Relaxed structures from a DFT study of Ti(N(CH3)2)2(HCl)N adsorbed on N/Ti-terminated TiN(100)

They can include metastable forms and reference structures, such as a clean host or a free molecule. Learned potentials proposed many of the starting structures, and made any amorphous part.

A slab (C4ClH13N51Ti49), relaxed in rev-vdW-DF2 with the first 48 atoms held:
118
Lattice="10.7848 0 0 -4.148 9.9552 0 0 0 25" pbc="T T F"
N 0.01 0 6
Ti 2.084 0.415 6
N 4.158 0.83 6
Ti 6.232 1.244 6
N 8.306 1.659 6
Ti -0.405 2.074 6
N 1.669 2.489 6
Ti 3.743 2.904 6
N 5.817 3.318 6
Ti 7.891 3.733 6
N -0.82 4.148 6
Ti 1.254 4.563 6
N 3.328 4.978 6
Ti 5.402 5.392 6
N 7.476 5.807 6
Ti -1.234 6.222 6
N 0.84 6.637 6
Ti 2.914 7.052 6
N 4.988 7.466 6
Ti 7.062 7.881 6
N -1.649 8.296 6
Ti 0.425 8.711 6
N 2.499 9.126 6
Ti 4.573 9.54 6
Ti 0.01 0 8.115
N 2.084 0.415 8.115
Ti 4.158 0.83 8.115
N 6.232 1.244 8.115
Ti 8.306 1.659 8.115
N -0.405 2.074 8.115
Ti 1.669 2.489 8.115
N 3.743 2.904 8.115
Ti 5.817 3.318 8.115
N 7.891 3.733 8.115
Ti -0.82 4.148 8.115
N 1.254 4.563 8.115
Ti 3.328 4.978 8.115
N 5.402 5.392 8.115
Ti 7.476 5.807 8.115
N -1.234 6.222 8.115
Ti 0.84 6.637 8.115
N 2.914 7.052 8.115
Ti 4.988 7.466 8.115
N 7.062 7.881 8.115
Ti -1.649 8.296 8.115
N 0.425 8.711 8.115
Ti 2.499 9.126 8.115
N 4.573 9.54 8.115
N 0.014 0 10.242
Ti 2.114 0.444 10.22
Ti 6.194 1.241 10.218
N 8.309 1.658 10.237
Ti -0.363 2.088 10.228
Ti 7.89 3.736 10.21
N -0.811 4.149 10.239
Ti 1.287 4.541 10.221
Ti 5.379 5.39 10.221
N 7.475 5.806 10.236
Ti -1.228 6.215 10.214
N 0.842 6.638 10.243
Ti 2.921 7.03 10.229
N 4.987 7.467 10.238
Ti 7.061 7.876 10.219
N -1.647 8.3 10.241
Ti 0.426 8.745 10.227
N 2.497 9.122 10.239
Ti 4.561 9.534 10.212
N 4.156 0.837 10.254
N 1.669 2.487 10.256
Ti 3.714 2.896 10.348
N 5.807 3.317 10.254
N 3.329 4.973 10.254
Ti 8.319 1.651 12.217
Ti 5.878 3.332 12.244
Ti -0.832 4.156 12.225
Ti 7.485 5.82 12.223
Ti 0.831 6.648 12.227
Ti 4.997 7.474 12.235
Ti -1.655 8.283 12.229
Ti 2.512 9.124 12.231
Ti 6.64 9.941 12.225
N 2.073 0.384 12.321
N 6.252 1.247 12.336
N 1.236 4.587 12.319
N 5.422 5.4 12.34
Ti 4.175 0.789 12.404
N -0.437 2.066 12.365
Ti 1.612 2.477 12.439
N 7.892 3.735 12.383
Ti 3.328 5.025 12.403
N -1.231 6.223 12.381
N 2.915 7.069 12.37
N 7.065 7.881 12.385
N 0.431 8.695 12.368
N 4.576 9.543 12.379
N 3.749 2.906 12.513
N 1.696 2.492 14.45
N 4.235 0.827 14.583
Ti 3.471 2.85 14.593
N 3.394 5.01 14.584
H 1.286 5.083 14.807
H -1.828 9.901 14.807
H 6.26 1.425 14.865
H 5.492 5.243 14.866
H 4.562 6.774 14.894
H 1.848 9.609 14.893
H 2.129 6.656 15.066
H -0.441 8.776 15.067
C 5.559 0.641 15.183
H 0.994 2.342 15.181
C 2.186 5.556 15.221
C 4.542 5.695 15.184
C -0.815 9.811 15.222
H 3.277 0.031 16.312
H 5.495 0.66 16.285
H 2.201 5.375 16.312
H 4.49 5.652 16.286
Cl 3.983 2.952 16.853

A slab (C4ClH13N51Ti49), relaxed in rev-vdW-DF2 with the first 48 atoms held:
118
Lattice="10.7848 0 0 -4.148 9.9552 0 0 0 25" pbc="T T F"
N 0.01 0 6
Ti 2.084 0.415 6
N 4.158 0.83 6
Ti 6.232 1.244 6
N 8.306 1.659 6
Ti -0.405 2.074 6
N 1.669 2.489 6
Ti 3.743 2.904 6
N 5.817 3.318 6
Ti 7.891 3.733 6
N -0.82 4.148 6
Ti 1.254 4.563 6
N 3.328 4.978 6
Ti 5.402 5.392 6
N 7.476 5.807 6
Ti -1.234 6.222 6
N 0.84 6.637 6
Ti 2.914 7.052 6
N 4.988 7.466 6
Ti 7.062 7.881 6
N -1.649 8.296 6
Ti 0.425 8.711 6
N 2.499 9.126 6
Ti 4.573 9.54 6
Ti 0.01 0 8.115
N 2.084 0.415 8.115
Ti 4.158 0.83 8.115
N 6.232 1.244 8.115
Ti 8.306 1.659 8.115
N -0.405 2.074 8.115
Ti 1.669 2.489 8.115
N 3.743 2.904 8.115
Ti 5.817 3.318 8.115
N 7.891 3.733 8.115
Ti -0.82 4.148 8.115
N 1.254 4.563 8.115
Ti 3.328 4.978 8.115
N 5.402 5.392 8.115
Ti 7.476 5.807 8.115
N -1.234 6.222 8.115
Ti 0.84 6.637 8.115
N 2.914 7.052 8.115
Ti 4.988 7.466 8.115
N 7.062 7.881 8.115
Ti -1.649 8.296 8.115
N 0.425 8.711 8.115
Ti 2.499 9.126 8.115
N 4.573 9.54 8.115
N 0.002 0.003 10.235
Ti 2.113 0.411 10.213
Ti 6.211 1.213 10.242
N 8.299 1.657 10.241
Ti -0.408 2.087 10.214
N 1.669 2.488 10.233
Ti 3.747 2.87 10.223
N 5.818 3.311 10.241
Ti 7.896 3.74 10.226
N -0.822 4.155 10.243
Ti 1.24 4.566 10.214
N 3.334 4.972 10.235
Ti 5.416 5.394 10.214
N 7.484 5.808 10.243
Ti -1.226 6.234 10.225
N 0.843 6.641 10.243
Ti 2.899 7.077 10.213
N 4.987 7.466 10.233
Ti 7.07 7.87 10.214
N -1.646 8.301 10.243
Ti 4.54 9.53 10.224
N 4.156 0.835 10.251
Ti 0.443 8.737 10.289
N 2.504 9.125 10.251
Ti 10.766 0.013 12.215
Ti 8.303 1.667 12.229
Ti 1.653 2.493 12.22
Ti 5.825 3.318 12.229
Ti -0.831 4.085 12.249
Ti 3.351 4.956 12.215
Ti 7.423 5.772 12.249
Ti 4.998 7.453 12.219
N 2.044 0.413 12.315
Ti 0.904 6.567 12.279
N 2.928 7.014 12.315
Ti -1.739 8.329 12.279
N 0.461 8.765 12.302
Ti 4.114 0.887 12.376
N 6.241 1.257 12.39
N -0.413 2.072 12.389
N 3.732 2.915 12.388
N 7.888 3.728 12.393
N 1.256 4.557 12.406
N 5.403 5.384 12.389
N 7.056 7.88 12.406
Ti 2.569 9.107 12.376
N 4.588 9.534 12.388
N -1.237 6.218 12.662
N -0.721 6.992 13.742
Ti 0.335 8.575 14.216
N 3.832 0.59 14.638
N 2.404 8.729 14.639
H 2.35 6.601 14.828
H -2.26 9.677 14.83
H 7.07 0.822 14.864
H 5.524 1.856 14.861
H 1.916 1.499 14.966
H 3.98 7.309 14.962
C 2.48 0.571 15.207
C 2.906 7.472 15.206
C 4.553 1.662 15.33
H 3.97 2.604 15.288
H 4.209 9.63 15.292
C 3.115 9.806 15.333
H 2.518 0.497 16.313
H 2.826 7.478 16.311
H 4.723 1.429 16.404
H 2.834 9.872 16.407
Cl -0.151 7.839 16.917
H 0.486 8.759 17.575
